Relaxed structures from a DFT study of gaseous HfCl4(NH3); name: amminetetrachlorohafnium

They can include metastable forms and fragments. An ion may have rearranged or come apart. Learned potentials proposed many of the starting structures.

The neutral form of HfCl4(NH3) (4 Cl, 3 H, 1 Hf and 1 N atoms, singlet), relaxed in ωB97X-D3(BJ):
9
pbc="F F F"
Hf -0.486 0.72 -0.589
Cl 1.028 -0.118 -2.184
Cl -1.56 2.33 -1.908
Cl -2.342 -0.619 -0.039
Cl 0.369 2.13 1.091
N 0.621 -0.923 0.755
H 0.236 -0.948 1.694
H 0.52 -1.85 0.351
H 1.614 -0.723 0.829

The cation of HfCl4(NH3) (4 Cl, 3 H, 1 Hf and 1 N atoms, charge +1, doublet), relaxed in ωB97X-D3(BJ):
9
pbc="F F F"
Hf -0.492 0.401 -0.691
Cl 0.8 -0.305 -2.437
Cl -1.231 2.651 -1.329
Cl -2.418 -0.801 -0.428
Cl 0.169 2.24 0.802
N 0.651 -0.875 0.834
H 0.252 -0.837 1.772
H 0.635 -1.857 0.554
H 1.634 -0.617 0.923

The anion of HfCl4(NH3) (4 Cl, 3 H, 1 Hf and 1 N atoms, charge -1, doublet), relaxed in ωB97X-D3(BJ):
9
pbc="F F F"
Hf -0.891 -0.505 0.336
Cl -0.683 -1.606 -1.852
Cl -1.041 1.455 1.815
Cl 1.06 -1.591 1.441
Cl -3.218 -1.111 0.616
N 0.993 0.718 -0.509
H 1.001 0.691 -1.521
H 0.944 1.675 -0.181
H 1.833 0.274 -0.145
